Relaxed structures from a DFT study of Au on Ta's site in TaN (P-6m2)

They can include metastable forms and reference structures, such as a clean host or a free molecule. Learned potentials proposed many of the starting structures, and made any amorphous part.

A periodic cell (AuN48Ta47), relaxed in PBEsol:
96
Lattice="0 -10.1294 0 -8.7723 5.0647 0 0 0 -11.4834" pbc="T T T"
N -2.911 -8.443 -10.055
N -0.005 -8.43 -10.055
N -4.401 -5.918 -10.052
N -1.469 -5.919 -10.054
N -5.843 -3.365 -10.055
N -2.936 -3.378 -10.055
N -4.379 -0.855 -10.054
N -1.447 -0.853 -10.052
N -7.31 -0.827 -10.052
N -7.31 -5.739 -9.94
N -0.147 -3.462 -9.94
N -5.701 1.603 -9.94
Ta -7.31 2.532 -8.675
Ta -1.462 -7.597 -8.613
Ta -2.932 -5.07 -8.611
Ta -0.014 -5.072 -8.605
Ta -8.771 -5.049 -8.605
Ta -5.849 -5.049 -8.605
Ta -7.31 -2.523 -8.611
Ta -4.386 -2.533 -8.613
Ta -1.475 -2.541 -8.605
Ta -5.834 -0.007 -8.605
Ta -2.916 -0.005 -8.611
Ta -4.373 2.523 -8.605
N -4.386 -5.909 -7.169
N -1.465 -5.91 -7.172
N -8.771 -3.374 -7.173
N -5.849 -3.374 -7.173
N -2.926 -3.379 -7.173
N -7.31 -0.844 -7.169
N -4.383 -0.845 -7.173
N -1.462 -0.844 -7.17
N -8.761 1.694 -7.186
N -5.859 1.694 -7.186
N -2.922 1.686 -7.173
N -7.31 4.208 -7.186
Ta -4.388 -7.595 -5.743
Ta -1.462 -7.597 -5.742
Ta -5.847 -5.069 -5.742
Ta -2.923 -5.064 -5.742
Ta -7.31 -2.534 -5.743
Ta -4.386 -2.533 -5.742
Ta -1.459 -2.53 -5.743
Ta -8.769 0.001 -5.742
Ta -5.852 0.001 -5.742
Ta -2.925 0 -5.742
Ta -0.001 -0.004 -5.743
Ta -7.31 2.532 -5.743
N -4.386 -5.909 -4.316
N -1.465 -5.91 -4.312
N -8.771 -3.374 -4.312
N -5.849 -3.374 -4.312
N -2.926 -3.379 -4.313
N -7.31 -0.844 -4.316
N -4.383 -0.845 -4.312
N -1.462 -0.844 -4.316
N -8.761 1.694 -4.299
N -5.859 1.694 -4.299
N -2.922 1.686 -4.312
N -7.31 4.208 -4.299
Ta -1.462 -7.597 -2.872
Ta -2.932 -5.07 -2.874
Ta -0.014 -5.072 -2.88
Ta -8.771 -5.05 -2.88
Ta -5.849 -5.05 -2.88
Ta -7.31 -2.523 -2.874
Ta -4.386 -2.533 -2.872
Ta -1.475 -2.541 -2.88
Ta -5.834 -0.007 -2.88
Ta -2.916 -0.005 -2.874
Ta -4.373 2.524 -2.88
Ta -7.31 2.532 -2.81
N -7.31 -5.739 -1.545
N -0.147 -3.462 -1.546
N -5.7 1.603 -1.546
N -2.911 -8.442 -1.43
N -0.005 -8.43 -1.43
N -4.401 -5.918 -1.433
N -1.469 -5.919 -1.43
N -5.843 -3.365 -1.43
N -2.936 -3.378 -1.43
N -4.379 -0.855 -1.43
N -1.446 -0.853 -1.433
N -7.31 -0.827 -1.433
Ta -1.462 -7.597 -0.001
Ta -8.74 -5.068 -0.001
Ta -5.88 -5.068 -0.001
Ta -2.939 -5.074 -0.001
Ta -0.013 -5.035 -0.001
Ta -1.443 -2.559 -0.001
Ta -7.31 -2.514 -0.001
Ta -4.386 -2.533 -0.001
Ta -5.835 0.029 -0.001
Ta -2.908 -0.009 -0.001
Au -7.31 2.533 -0.001
Ta -4.405 2.506 -0.001
